Relaxed structures from a DFT study of these cases:
- an O vacancy near the interface of amorphous HfO2 on amorphous In2O3
- an O vacancy with added Cl near the interface of amorphous HfO2 on amorphous In2O3

They can include metastable forms and reference structures, such as a clean host or a free molecule. Learned potentials proposed many of the starting structures, and made any amorphous part.

A periodic cell (ClHf40In52O157, net moment 1 μB), relaxed in r2SCAN:
250
Lattice="11 0 0 0 11 0 0 0 26.2338" pbc="T T T"
O 10.89 9.508 0.002
Hf 7.709 8.167 0.225
O 5.85 9.509 0.23
Hf 5.475 5.569 0.29
O 9.523 7.187 0.291
O 10.966 4.602 0.411
O 1.059 0.864 0.544
O 3.807 6.549 0.547
In 9.833 0.242 0.651
O 7.731 0.875 0.742
In 1.749 5.754 0.721
O 2.702 3.724 0.978
O 2.802 9.728 1.1
In 5.718 0.388 1.371
In 0.752 2.92 1.363
In 4.324 8.361 1.492
O 3.772 1.322 1.573
O 6.416 7.278 1.646
O 8.646 9.363 1.675
O 9.886 2.025 1.868
In 10.69 8.38 1.917
In 7.914 2.919 2.024
O 5.533 4.674 2.057
O 1.502 7.371 2.146
In 2.116 0.193 2.436
O 6.084 2.073 2.615
In 4.169 3.124 2.676
O 8.222 4.808 2.942
O 1.008 4.857 2.867
O 0.158 10.262 3.034
O 5.559 10.185 3.171
O 1.356 2.01 3.253
In 7.418 9.209 3.318
In 6.451 5.968 3.438
O 4.218 7.537 3.463
In 10.109 5.383 3.578
O 10.025 7.509 3.768
In 10.265 1.493 3.892
In 2.325 6.52 3.854
O 8.222 2.071 4.084
O 3.49 4.551 4.168
In 6.298 0.999 4.545
O 7.122 7.601 4.491
O 2.638 10.585 4.468
O 4.319 2.023 4.627
In 1.564 3.66 4.619
O 10.421 3.49 4.728
In 4.186 9.079 4.912
O 7.823 10.486 4.904
In 0.738 9.641 5.008
O 6.383 5.015 5.4
O 2.186 8.115 5.387
In 8.25 3.614 5.531
O 9.187 5.524 5.64
O 1.279 5.632 5.579
In 8.912 7.554 5.644
O 10.658 0.512 5.662
In 4.758 3.727 5.817
In 3.149 0.907 6.096
O 6.646 2.39 6.234
O 5.04 10.694 6.173
O 1.796 2.612 6.404
O 10.31 8.953 6.469
In 8.908 10.623 6.629
O 4.566 7.905 6.708
In 10.738 4.958 6.949
In 2.601 6.778 7.068
In 6.002 6.325 7.154
O 7.538 7.894 7.182
O 4.147 5.197 7.254
O 9.59 3.138 7.382
In 0.283 1.638 7.486
O 4.15 2.329 7.484
O 1.825 10.939 7.553
In 5.942 1.352 7.884
In 5.699 9.316 7.909
O 1.539 5.107 8.14
O 7.349 10.753 8.1
O 10.053 6.49 8.252
O 10.033 0.178 8.355
In 2.956 3.68 8.54
In 0.262 9.357 8.462
O 7.264 5.142 8.595
O 1.689 7.792 8.759
In 8.24 7.177 9.089
O 4.669 10.919 9.054
O 5.974 7.64 9.161
O 1.461 2.244 9.316
In 8.632 3.428 9.303
In 2.64 0.465 9.529
O 6.601 2.364 9.611
In 0.529 5.991 9.713
O 9.533 8.867 9.698
O 10.373 4.302 9.953
In 8.594 10.797 10.002
O 4.041 4.227 10.19
In 6.036 4.498 10.202
O 1.209 10.15 10.297
O 9.319 1.777 10.639
In 5.562 0.817 10.898
In 2.086 8.415 10.893
O 6.665 10.005 10.931
In 0.339 2.88 11.08
O 3.721 7.334 11.188
O 7.931 7.26 11.224
In 5.79 7.971 11.236
O 3.589 1.276 11.262
O 7.834 4.236 11.291
O 0.447 7.177 11.408
O 1.64 4.753 11.523
O 5.762 5.855 11.831
In 9.669 8.257 11.852
In 3.659 5.367 11.993
O 9.032 10.303 12.088
In 8.291 2.572 12.415
O 6.689 1.229 12.565
O 0.977 1.609 12.725
In 7.681 5.771 12.829
O 10.249 3.674 12.871
In 3.059 2.213 13.048
In 0.243 5.517 12.968
Cl 3.024 9.567 13.002
In 10.612 0.008 13.212
O 4.467 3.685 13.157
O 5.828 8.717 13.288
In 7.225 10.29 13.256
O 9.494 6.707 13.419
O 10.987 8.998 13.409
O 9.281 1.558 13.995
O 7.276 3.685 14.178
O 1.622 3.936 14.24
O 3.945 6.079 14.181
Hf 0.14 2.654 14.6
O 6.565 6.232 14.614
O 3.618 1.141 14.725
Hf 5.387 4.383 14.824
O 0.763 6.417 14.785
O 8.619 9.153 14.825
Hf 4.758 7.997 14.856
O 0.447 0.557 15.12
Hf 10.469 8.055 15.122
In 2.249 10.57 15.145
O 6.947 0.378 15.169
Hf 2.421 5.514 15.539
Hf 7.984 2.258 15.577
O 9.727 3.64 15.653
O 1.296 8.789 15.693
O 4.046 9.757 15.865
O 3.625 3.899 15.968
O 6.181 8.403 16.1
Hf 5.016 0.672 16.181
O 5.947 2.638 16.21
O 9.278 6.493 16.292
O 3.383 7.177 16.386
Hf 7.256 6.827 16.526
Hf 8.134 10.121 16.534
O 9.154 0.897 16.595
O 0.933 2.411 16.611
O 5.775 5.358 16.745
O 10.158 9.511 16.954
Hf 9.456 4.717 17.312
Hf 0.091 0.729 17.41
O 1.734 5.047 17.39
Hf 2.242 8.433 17.435
O 8.075 3.235 17.463
O 6.285 10.737 17.506
O 3.747 1.163 17.641
Hf 2.603 3.114 17.647
O 1.695 10.447 17.682
O 7.958 8.374 17.808
Hf 6.291 3.985 18.029
O 0.634 7.46 18.145
O 7.715 5.606 18.29
O 4.442 3.441 18.556
O 10.641 4.422 18.825
Hf 9.925 8.621 18.83
O 8.502 10.401 18.836
O 10.111 1.546 19.045
O 1.527 1.62 18.961
Hf 6.6 9.663 19.135
O 3.156 9.032 19.205
Hf 2.979 0.136 19.358
Hf 1.23 5.795 19.41
O 5.875 7.817 19.377
O 2.168 3.864 19.634
O 3.157 6.298 19.559
O 9.093 7.187 19.942
O 4.989 10.664 19.937
Hf 0.282 2.892 20.143
O 6.167 4.46 20.104
O 10.565 9.894 20.228
Hf 7.176 6.395 20.257
Hf 8.962 0.601 20.441
Hf 4.136 3.632 20.531
Hf 4.056 7.667 20.534
O 7.23 1.785 20.588
O 0.554 7.395 20.673
O 3.713 1.671 20.772
O 7.221 10.22 21.06
O 0.332 4.887 21.195
O 1.975 10.721 21.211
O 9.618 2.468 21.347
O 8.47 5.113 21.308
O 5.5 6.654 21.544
Hf 5.663 0.745 21.558
Hf 0.893 9.075 21.747
Hf 7.48 3.471 21.838
Hf 9.935 6.515 21.86
O 1.126 2.439 21.995
O 3.239 4.706 21.959
O 7.826 7.577 22.006
O 2.819 8.025 22.077
O 5.407 2.824 22.158
O 9.36 0.097 22.372
O 10.041 8.511 22.643
O 4.281 10.903 22.728
Hf 2.507 1.04 22.818
Hf 8.071 9.542 22.889
Hf 1.355 4.424 23.03
O 6.495 4.769 23.194
O 0.647 6.425 23.237
Hf 10.262 1.756 23.295
Hf 6.55 6.784 23.422
O 6.807 0.303 23.493
O 8.248 2.749 23.507
Hf 4.468 4.395 23.611
O 6.183 8.814 23.641
O 0.847 0.557 23.817
O 3.018 2.815 23.799
O 1.178 8.999 23.839
O 9.189 6.277 23.905
O 10.789 3.625 24.011
O 4.631 6.417 24.064
Hf 2.648 7.288 24.064
O 2.552 5.216 24.468
Hf 5.05 10.288 24.549
Hf 10.485 7.862 24.71
O 8.59 9.004 24.802
O 3.165 0.439 24.86
O 3.536 8.921 24.915
O 9.384 1.08 25.014
Hf 7.46 1.753 25.104
In 9.406 4.725 25.306
O 4.982 3.904 25.515
O 6.925 6.542 25.461
Hf 1.794 10.112 25.548
O 5.502 1.147 25.554
O 1.272 7.329 25.63
In 3.552 2.268 25.866
O 7.877 3.553 26.151

A periodic cell (ClHf40In52O157, charge +1), relaxed in r2SCAN:
250
Lattice="11 0 0 0 11 0 0 0 26.2338" pbc="T T T"
O 10.899 9.501 0.006
Hf 7.733 8.151 0.224
Hf 5.548 5.519 0.321
O 9.54 7.179 0.289
O 5.853 9.488 0.252
O 0.002 4.582 0.383
O 3.869 6.494 0.535
In 9.852 0.241 0.647
O 1.07 0.849 0.561
In 1.795 5.721 0.62
O 7.744 0.878 0.746
O 2.726 3.702 0.987
O 2.805 9.694 1.112
In 5.734 0.365 1.384
In 0.765 2.923 1.394
In 4.335 8.323 1.448
O 3.784 1.293 1.582
O 6.476 7.227 1.65
O 8.656 9.355 1.681
O 9.903 2.012 1.885
In 10.705 8.347 1.909
In 7.926 2.884 2.034
O 5.567 4.635 2.091
O 1.498 7.288 2.098
In 2.122 0.17 2.442
O 6.094 2.042 2.634
In 4.18 3.093 2.686
O 0.99 4.785 2.872
O 8.24 4.747 3.01
O 0.178 10.22 3.041
O 5.596 10.176 3.208
O 1.365 1.977 3.276
In 7.456 9.183 3.336
O 4.233 7.522 3.425
In 6.482 5.949 3.452
In 10.131 5.373 3.608
In 2.341 6.473 3.805
O 10.024 7.5 3.776
In 10.282 1.468 3.909
O 8.235 2.011 4.09
O 3.485 4.531 4.161
O 7.138 7.582 4.511
O 2.643 10.568 4.487
In 6.304 0.964 4.558
O 4.319 2.006 4.638
In 1.563 3.632 4.635
O 10.419 3.456 4.775
In 4.192 9.063 4.877
O 7.83 10.442 4.945
In 0.739 9.596 5.009
O 2.195 8.075 5.313
O 6.377 5.005 5.41
In 8.247 3.591 5.499
O 1.245 5.616 5.543
O 9.172 5.502 5.64
O 10.672 0.478 5.674
In 8.916 7.529 5.689
In 4.755 3.716 5.813
In 3.152 0.885 6.114
O 6.649 2.379 6.223
O 5.043 10.69 6.18
O 1.796 2.571 6.408
O 10.314 8.926 6.477
O 4.561 7.913 6.671
In 8.929 10.595 6.652
In 10.715 4.922 6.944
In 2.569 6.752 7.013
In 5.967 6.332 7.141
O 4.123 5.202 7.216
O 7.504 7.892 7.204
O 9.573 3.11 7.405
In 0.285 1.609 7.501
O 4.159 2.339 7.478
O 1.841 10.918 7.587
In 5.947 1.364 7.884
In 5.67 9.329 7.897
O 1.508 5.027 8.097
O 7.35 10.765 8.104
O 9.997 6.461 8.227
O 10.058 0.137 8.372
In 2.938 3.644 8.548
In 0.301 9.305 8.512
O 7.226 5.173 8.6
O 1.642 7.716 8.635
In 8.205 7.173 9.098
O 4.67 10.943 9.056
O 5.884 7.678 9.175
O 1.443 2.207 9.317
In 8.633 3.488 9.314
In 2.625 0.408 9.573
O 6.582 2.412 9.598
In 0.578 6.048 9.64
O 9.497 8.863 9.692
O 10.375 4.358 9.978
In 8.593 10.817 9.991
O 4.001 4.372 10.133
In 5.999 4.527 10.205
O 1.217 10.078 10.339
O 9.287 1.81 10.622
In 5.548 0.881 10.886
O 6.638 10.056 10.95
In 0.342 2.902 11.063
O 3.592 1.466 11.166
O 7.842 7.294 11.219
In 5.653 8.024 11.23
O 7.798 4.286 11.298
O 0.305 7.109 11.376
O 1.629 4.743 11.533
O 3.516 7.466 11.45
In 1.808 8.552 11.586
O 5.69 5.92 11.801
In 9.576 8.267 11.831
In 3.609 5.412 11.995
O 9.032 10.32 12.077
In 8.287 2.618 12.413
O 6.667 1.292 12.56
O 0.966 1.628 12.712
In 7.616 5.829 12.819
O 10.231 3.676 12.866
In 0.178 5.512 12.922
Cl 3.211 10.079 12.915
In 3.055 2.24 13.05
O 4.469 3.717 13.139
In 10.591 0.002 13.24
O 0.181 8.99 13.218
In 7.2 10.345 13.215
O 5.816 8.744 13.276
O 9.455 6.774 13.431
O 9.276 1.574 13.983
O 7.284 3.73 14.181
O 1.633 3.937 14.245
O 3.97 6.084 14.204
Hf 0.154 2.655 14.587
O 6.542 6.285 14.619
O 0.792 6.441 14.695
O 8.801 9.284 14.726
O 3.618 1.253 14.801
Hf 5.38 4.399 14.821
Hf 4.853 7.982 14.878
O 6.968 0.381 15.15
O 0.453 0.554 15.101
Hf 10.51 8.062 15.071
In 2.295 10.637 15.218
Hf 2.429 5.523 15.519
Hf 8.004 2.278 15.569
O 9.747 3.653 15.638
O 1.337 8.803 15.602
O 4.126 9.77 15.806
O 3.646 3.931 15.968
O 6.344 8.47 16.029
Hf 5.059 0.692 16.182
O 5.976 2.651 16.211
O 9.318 6.519 16.261
O 3.41 7.2 16.384
Hf 7.31 6.834 16.547
Hf 8.175 10.117 16.505
O 9.166 0.906 16.585
O 0.948 2.402 16.601
O 5.814 5.379 16.747
O 10.199 9.513 16.946
Hf 9.492 4.723 17.303
Hf 0.094 0.734 17.41
O 1.733 5.05 17.365
Hf 2.238 8.44 17.399
O 8.108 3.249 17.455
O 6.332 10.753 17.506
Hf 2.624 3.116 17.636
O 1.745 10.476 17.586
O 3.793 1.168 17.657
O 8.01 8.379 17.798
Hf 6.321 3.997 18.025
O 0.648 7.454 18.101
O 7.764 5.614 18.288
O 4.463 3.467 18.538
O 10.661 4.424 18.82
Hf 9.961 8.625 18.835
O 8.544 10.404 18.826
O 1.543 1.609 18.953
O 10.123 1.564 19.038
Hf 6.64 9.665 19.125
O 3.136 9.043 19.16
Hf 3.007 0.143 19.346
O 5.903 7.815 19.319
Hf 1.255 5.798 19.393
O 3.175 6.31 19.546
O 2.19 3.864 19.614
O 9.091 7.22 19.951
O 5.002 10.608 19.954
Hf 0.302 2.895 20.14
O 6.189 4.467 20.098
O 10.612 9.921 20.206
Hf 7.192 6.404 20.261
Hf 8.981 0.609 20.437
Hf 4.162 3.635 20.519
Hf 4.078 7.702 20.488
O 7.246 1.788 20.587
O 0.552 7.412 20.626
O 3.764 1.667 20.733
O 7.253 10.223 21.052
O 0.357 4.892 21.181
O 2.004 10.733 21.208
O 9.637 2.472 21.348
O 8.495 5.116 21.295
O 5.511 6.693 21.508
Hf 5.681 0.742 21.552
Hf 0.916 9.084 21.726
Hf 7.497 3.479 21.836
Hf 9.955 6.519 21.849
O 1.154 2.442 21.985
O 3.255 4.696 21.955
O 7.838 7.57 22.022
O 2.836 8.05 22.032
O 5.423 2.827 22.156
O 9.381 0.1 22.368
O 10.059 8.515 22.628
O 4.298 10.924 22.738
Hf 2.513 1.04 22.827
Hf 8.092 9.545 22.888
Hf 1.375 4.425 23.018
O 6.499 4.79 23.17
O 0.701 6.446 23.193
Hf 10.274 1.761 23.297
Hf 6.517 6.806 23.407
O 6.826 0.316 23.494
O 8.258 2.773 23.518
Hf 4.481 4.388 23.608
O 6.194 8.835 23.637
O 0.855 0.573 23.826
O 3.035 2.812 23.805
O 1.196 9.02 23.817
O 9.261 6.272 23.908
O 10.806 3.632 23.991
O 4.605 6.426 23.99
Hf 2.656 7.297 24.015
O 2.55 5.218 24.485
Hf 5.057 10.294 24.548
Hf 10.503 7.868 24.695
O 8.608 9.001 24.799
O 3.171 0.429 24.873
O 3.553 8.912 24.91
O 9.391 1.093 25.018
Hf 7.467 1.758 25.104
In 9.425 4.71 25.297
O 6.922 6.549 25.437
O 5.007 3.894 25.509
O 5.515 1.135 25.568
O 1.3 7.354 25.605
Hf 1.808 10.091 25.556
In 3.565 2.255 25.872
O 7.875 3.572 26.17

A periodic cell (ClHf40In52O157, charge +1), relaxed in r2SCAN:
250
Lattice="11 0 0 0 11 0 0 0 26.2338" pbc="T T T"
O 10.892 9.508 0.015
Hf 7.712 8.168 0.223
Hf 5.477 5.553 0.289
O 9.521 7.192 0.305
O 5.842 9.508 0.251
O 10.954 4.6 0.43
In 9.827 0.238 0.644
O 1.059 0.861 0.553
O 3.811 6.532 0.564
In 1.747 5.746 0.706
O 7.726 0.882 0.751
O 2.7 3.719 0.986
O 2.799 9.72 1.111
In 5.714 0.386 1.377
In 0.752 2.912 1.362
In 4.32 8.351 1.48
O 3.771 1.319 1.581
O 6.433 7.288 1.675
O 8.645 9.371 1.683
O 9.891 2.014 1.872
In 10.685 8.376 1.916
In 7.916 2.892 2.023
O 5.536 4.669 2.065
O 1.49 7.357 2.149
In 2.115 0.187 2.437
O 6.081 2.068 2.632
In 4.167 3.12 2.678
O 1.01 4.85 2.881
O 8.213 4.753 3.018
O 0.164 10.251 3.055
O 5.565 10.193 3.197
O 1.361 2.003 3.261
In 7.407 9.177 3.31
In 6.451 5.958 3.442
O 4.208 7.543 3.463
In 10.113 5.374 3.581
In 2.322 6.511 3.85
O 10.002 7.496 3.763
In 10.277 1.474 3.889
O 8.231 2.019 4.086
O 3.49 4.545 4.174
In 6.302 0.976 4.545
O 7.108 7.588 4.509
O 2.642 10.578 4.477
O 4.315 2.017 4.634
In 1.56 3.655 4.624
O 10.418 3.475 4.729
In 4.189 9.075 4.912
O 7.818 10.439 4.918
In 0.748 9.636 5.02
O 6.379 5.011 5.41
O 2.188 8.106 5.393
In 8.25 3.608 5.487
O 1.273 5.627 5.584
In 8.907 7.544 5.643
O 10.663 0.502 5.666
O 9.191 5.514 5.652
In 4.76 3.72 5.815
In 3.148 0.907 6.094
O 6.65 2.383 6.222
O 5.043 10.692 6.178
O 1.791 2.61 6.412
O 10.314 8.939 6.466
In 8.913 10.614 6.623
O 4.57 7.905 6.708
In 10.732 4.944 6.962
In 2.597 6.768 7.068
O 4.144 5.195 7.249
In 6 6.32 7.158
O 7.545 7.881 7.19
O 9.586 3.119 7.374
In 0.28 1.626 7.488
O 4.151 2.326 7.48
O 1.828 10.932 7.542
In 5.94 1.342 7.867
In 5.708 9.307 7.911
O 1.54 5.099 8.138
O 7.351 10.749 8.085
O 10.034 0.159 8.349
O 10.061 6.483 8.262
In 2.951 3.67 8.537
In 0.254 9.33 8.465
O 7.257 5.133 8.591
O 1.692 7.78 8.756
O 4.67 10.91 9.038
In 8.243 7.159 9.093
O 5.967 7.627 9.154
O 1.462 2.228 9.31
In 8.625 3.412 9.294
In 2.641 0.451 9.518
O 6.599 2.351 9.593
In 0.538 5.971 9.724
O 9.528 8.856 9.696
O 10.381 4.274 9.915
In 8.594 10.783 10
O 4.037 4.224 10.18
In 6.031 4.485 10.203
O 1.214 10.135 10.277
O 9.309 1.763 10.623
In 5.565 0.796 10.886
In 2.077 8.407 10.912
O 6.67 9.992 10.894
In 0.332 2.87 11.076
O 3.596 1.274 11.235
O 7.927 7.243 11.218
O 3.716 7.324 11.183
In 5.79 7.956 11.232
O 7.835 4.221 11.273
O 0.436 7.172 11.404
O 1.629 4.756 11.504
O 5.759 5.842 11.826
In 9.659 8.245 11.861
In 3.653 5.359 11.994
O 9.031 10.294 12.082
In 8.289 2.562 12.408
O 6.691 1.211 12.548
O 0.978 1.603 12.712
In 7.675 5.749 12.834
O 10.243 3.666 12.851
In 3.061 2.19 13.036
In 0.24 5.507 12.977
Cl 3.023 9.598 12.977
O 4.456 3.675 13.147
In 10.607 10.995 13.224
O 5.825 8.718 13.268
In 7.232 10.283 13.267
O 9.485 6.692 13.413
O 10.991 8.986 13.401
O 9.281 1.554 13.987
O 7.272 3.685 14.158
O 1.607 3.946 14.229
O 3.938 6.074 14.17
Hf 0.138 2.65 14.596
O 6.55 6.232 14.61
O 3.614 1.14 14.721
Hf 5.377 4.377 14.822
O 0.758 6.421 14.785
O 8.628 9.171 14.807
Hf 4.767 7.992 14.851
O 0.452 0.555 15.113
Hf 10.47 8.058 15.127
O 6.946 0.38 15.164
In 2.253 10.566 15.153
Hf 2.417 5.517 15.539
Hf 7.984 2.259 15.574
O 9.723 3.641 15.641
O 1.299 8.787 15.69
O 4.061 9.756 15.842
O 3.618 3.898 15.959
O 6.201 8.41 16.078
Hf 5.017 0.672 16.178
O 5.947 2.64 16.199
O 9.272 6.491 16.286
O 3.386 7.181 16.378
Hf 7.254 6.823 16.529
Hf 8.131 10.118 16.532
O 9.153 0.896 16.589
O 0.928 2.411 16.605
O 5.773 5.353 16.741
O 10.152 9.501 16.947
Hf 9.456 4.715 17.308
Hf 0.089 0.73 17.412
O 1.733 5.047 17.388
Hf 2.239 8.426 17.439
O 8.074 3.234 17.456
O 6.284 10.735 17.502
O 3.744 1.161 17.635
Hf 2.6 3.113 17.647
O 1.693 10.443 17.676
O 7.953 8.371 17.807
Hf 6.29 3.984 18.029
O 0.629 7.458 18.144
O 7.714 5.603 18.29
O 4.439 3.44 18.552
O 10.638 4.419 18.824
Hf 9.919 8.619 18.831
O 8.501 10.399 18.835
O 10.108 1.543 19.046
O 1.525 1.62 18.955
Hf 6.597 9.663 19.136
O 3.155 9.031 19.203
Hf 2.977 0.136 19.357
Hf 1.226 5.793 19.412
O 5.872 7.817 19.379
O 2.165 3.863 19.635
O 3.152 6.298 19.557
O 9.089 7.187 19.945
O 4.987 10.666 19.934
Hf 0.278 2.89 20.144
O 6.163 4.46 20.104
O 10.561 9.892 20.229
Hf 7.172 6.394 20.259
Hf 8.959 0.598 20.442
Hf 4.132 3.633 20.529
Hf 4.053 7.666 20.534
O 7.227 1.784 20.593
O 0.55 7.393 20.676
O 3.712 1.671 20.772
O 7.218 10.219 21.063
O 0.327 4.884 21.198
O 1.973 10.72 21.211
O 8.465 5.113 21.314
O 9.615 2.466 21.35
O 5.497 6.654 21.549
Hf 5.658 0.747 21.556
Hf 0.888 9.075 21.747
Hf 7.478 3.47 21.842
Hf 9.931 6.514 21.862
O 1.122 2.436 21.999
O 3.235 4.705 21.964
O 7.823 7.576 22.013
O 2.817 8.025 22.078
O 5.403 2.825 22.16
O 9.358 0.095 22.375
O 10.038 8.508 22.648
O 4.28 10.901 22.732
Hf 2.503 1.036 22.819
Hf 8.07 9.54 22.892
Hf 1.353 4.421 23.032
O 6.492 4.766 23.205
O 0.644 6.422 23.242
Hf 10.262 1.753 23.295
Hf 6.544 6.781 23.424
O 6.806 0.305 23.5
O 8.25 2.758 23.517
Hf 4.465 4.39 23.612
O 6.187 8.812 23.66
O 0.845 0.553 23.822
O 3.015 2.811 23.804
O 1.176 8.997 23.842
O 9.189 6.275 23.917
O 10.794 3.618 24.022
O 4.627 6.411 24.071
Hf 2.647 7.285 24.059
O 2.545 5.213 24.479
Hf 5.047 10.288 24.55
Hf 10.483 7.857 24.711
O 8.597 9.009 24.81
O 3.162 0.433 24.866
O 3.536 8.914 24.925
O 9.377 1.08 25.016
Hf 7.455 1.752 25.101
In 9.405 4.708 25.301
O 4.978 3.896 25.52
O 6.916 6.547 25.473
Hf 1.794 10.103 25.548
O 5.499 1.143 25.562
O 1.273 7.332 25.634
In 3.547 2.262 25.867
O 7.871 3.555 26.165

A periodic cell (ClHf40In52O157, charge +1), relaxed in HSE06:
250
Lattice="11 0 0 0 11 0 0 0 26.2338" pbc="T T T"
O 10.888 9.505 0.03
Hf 7.711 8.142 0.249
Hf 5.473 5.571 0.311
O 9.515 7.2 0.336
O 5.8 9.496 0.281
O 10.966 4.559 0.429
In 9.828 0.233 0.644
O 1.048 0.864 0.559
O 3.79 6.522 0.568
O 7.736 0.853 0.744
In 1.733 5.724 0.721
O 2.699 3.702 0.988
O 2.771 9.738 1.106
In 5.721 0.388 1.384
In 0.758 2.889 1.364
In 4.264 8.351 1.449
O 3.781 1.326 1.594
O 6.414 7.229 1.645
O 8.629 9.35 1.713
O 9.895 1.984 1.895
In 10.688 8.373 1.93
In 7.94 2.887 2.017
O 5.544 4.671 2.081
O 1.478 7.335 2.14
In 2.11 0.192 2.439
O 6.11 2.074 2.616
In 4.19 3.126 2.675
O 1.016 4.848 2.887
O 8.268 4.766 2.942
O 0.19 10.222 3.065
O 5.604 10.258 3.228
O 1.353 2.004 3.263
In 7.412 9.235 3.345
In 6.546 5.936 3.416
O 4.155 7.638 3.441
In 10.133 5.364 3.583
In 2.321 6.539 3.848
O 10.053 7.471 3.78
In 10.282 1.514 3.916
O 8.245 2.078 4.105
O 3.494 4.555 4.164
In 6.319 1.016 4.542
O 7.171 7.586 4.455
O 2.639 10.61 4.491
O 4.346 2.052 4.635
In 1.584 3.666 4.614
O 10.448 3.493 4.757
In 4.168 9.111 4.92
O 7.833 10.489 4.934
In 0.757 9.655 5.024
O 6.4 5.028 5.4
O 2.185 8.123 5.402
In 8.27 3.61 5.543
O 9.204 5.508 5.648
O 1.306 5.636 5.587
In 8.939 7.536 5.627
O 10.662 0.511 5.666
In 4.772 3.759 5.802
In 3.167 0.939 6.09
O 6.661 2.4 6.23
O 5.033 10.713 6.18
O 1.794 2.611 6.394
O 10.322 8.951 6.463
In 8.93 10.615 6.632
O 4.59 7.934 6.696
In 10.758 4.95 6.943
In 6.011 6.346 7.149
In 2.607 6.78 7.058
O 4.159 5.231 7.231
O 7.572 7.86 7.161
O 9.612 3.138 7.395
In 0.304 1.627 7.487
O 4.167 2.37 7.465
O 1.849 10.967 7.544
In 5.947 1.364 7.861
In 5.711 9.338 7.901
O 1.551 5.1 8.139
O 7.359 10.763 8.07
O 10.054 0.166 8.345
O 10.063 6.453 8.261
In 2.966 3.687 8.535
In 0.275 9.349 8.464
O 7.26 5.144 8.595
O 1.691 7.782 8.728
O 4.684 10.942 9.02
In 8.259 7.172 9.069
O 5.995 7.667 9.13
O 1.487 2.24 9.317
In 8.647 3.421 9.311
In 2.662 0.468 9.513
O 6.61 2.357 9.584
In 0.533 5.964 9.713
O 9.55 8.867 9.679
O 10.393 4.273 9.947
In 8.605 10.78 9.998
O 4.06 4.232 10.165
In 6.049 4.483 10.19
O 1.275 10.12 10.252
O 9.31 1.761 10.621
In 5.593 0.79 10.87
In 2.104 8.384 10.873
O 6.687 9.994 10.857
In 0.352 2.878 11.087
O 3.629 1.241 11.24
O 3.745 7.329 11.167
O 7.955 7.252 11.188
In 5.817 7.959 11.211
O 7.838 4.208 11.28
O 0.456 7.181 11.372
O 1.648 4.772 11.511
O 5.781 5.848 11.793
In 9.685 8.247 11.843
In 3.676 5.364 11.976
O 9.04 10.283 12.08
In 8.295 2.551 12.41
O 6.72 1.18 12.524
O 0.999 1.604 12.706
O 10.262 3.664 12.849
In 7.698 5.764 12.791
In 3.091 2.164 13.021
In 0.26 5.504 12.974
Cl 3.015 9.532 13
O 4.435 3.683 13.135
In 10.602 0.001 13.231
O 5.84 8.715 13.246
In 7.244 10.269 13.269
O 9.509 6.688 13.373
O 10.985 9.001 13.398
O 9.297 1.551 13.981
O 7.259 3.613 14.145
O 1.595 3.966 14.242
O 3.965 6.081 14.166
Hf 0.145 2.655 14.594
O 6.629 6.159 14.581
O 3.622 1.123 14.705
Hf 5.397 4.369 14.805
O 0.779 6.441 14.762
Hf 4.724 8.021 14.83
O 8.629 9.157 14.814
O 0.468 0.56 15.104
Hf 10.477 8.054 15.118
In 2.253 10.565 15.14
O 6.955 0.373 15.16
Hf 2.43 5.516 15.528
Hf 7.988 2.25 15.574
O 9.718 3.628 15.643
O 1.288 8.805 15.698
O 4.052 9.766 15.836
O 3.629 3.902 15.951
O 6.173 8.37 16.04
Hf 5.021 0.669 16.177
O 5.951 2.629 16.206
O 9.283 6.483 16.281
O 3.368 7.203 16.352
Hf 7.257 6.814 16.495
Hf 8.142 10.116 16.533
O 9.164 0.889 16.587
O 0.933 2.41 16.6
O 5.78 5.348 16.71
O 10.148 9.496 16.959
Hf 9.449 4.709 17.304
Hf 0.095 0.732 17.41
O 1.745 5.049 17.376
Hf 2.227 8.43 17.444
O 8.067 3.234 17.451
O 6.285 10.714 17.487
O 3.743 1.154 17.625
Hf 2.605 3.118 17.636
O 1.684 10.439 17.695
O 7.938 8.369 17.787
Hf 6.284 3.986 18.012
O 0.622 7.456 18.145
O 7.703 5.602 18.272
O 4.441 3.431 18.552
O 10.643 4.41 18.808
Hf 9.908 8.611 18.837
O 8.495 10.386 18.839
O 1.537 1.627 18.946
O 10.123 1.522 19.051
Hf 6.594 9.657 19.133
O 3.172 9.04 19.188
Hf 2.979 0.138 19.358
Hf 1.219 5.789 19.403
O 5.872 7.82 19.393
O 3.131 6.328 19.541
O 2.171 3.867 19.625
O 4.997 10.671 19.935
O 9.059 7.192 19.952
Hf 0.285 2.884 20.138
O 6.164 4.45 20.093
O 10.547 9.88 20.24
Hf 7.164 6.385 20.265
Hf 8.97 0.578 20.451
Hf 4.139 3.615 20.528
Hf 4.041 7.674 20.53
O 7.24 1.771 20.618
O 0.519 7.39 20.666
O 3.712 1.658 20.781
O 7.222 10.205 21.067
O 0.324 4.87 21.183
O 1.969 10.707 21.21
O 8.461 5.103 21.312
O 9.638 2.432 21.351
O 5.482 6.654 21.539
Hf 5.671 0.733 21.563
Hf 0.875 9.063 21.755
Hf 7.466 3.467 21.852
Hf 9.927 6.505 21.868
O 1.136 2.43 21.991
O 3.242 4.687 21.954
O 7.816 7.548 22.043
O 2.798 8.031 22.07
O 5.407 2.816 22.152
O 9.357 0.074 22.385
O 10.028 8.487 22.66
O 4.286 10.903 22.742
Hf 2.517 1.036 22.809
Hf 8.064 9.524 22.903
Hf 1.358 4.412 23.01
O 6.474 4.771 23.194
O 0.678 6.418 23.198
Hf 10.27 1.734 23.29
Hf 6.49 6.789 23.423
O 6.805 0.292 23.511
O 8.253 2.743 23.514
Hf 4.451 4.385 23.621
O 6.169 8.819 23.656
O 0.861 0.542 23.814
O 3.03 2.8 23.806
O 9.257 6.238 23.948
O 1.152 8.981 23.858
O 10.809 3.596 24.008
O 4.592 6.415 24.059
Hf 2.612 7.274 24.056
O 2.543 5.197 24.455
Hf 5.032 10.283 24.563
Hf 10.47 7.843 24.728
O 8.578 8.979 24.819
O 3.168 0.445 24.875
O 3.503 8.921 24.925
O 9.391 1.068 25.016
Hf 7.468 1.728 25.101
In 9.435 4.654 25.291
O 4.982 3.906 25.528
O 6.898 6.549 25.455
Hf 1.778 10.128 25.536
O 5.508 1.133 25.574
O 1.244 7.273 25.627
In 3.57 2.266 25.874
O 7.909 3.52 26.162
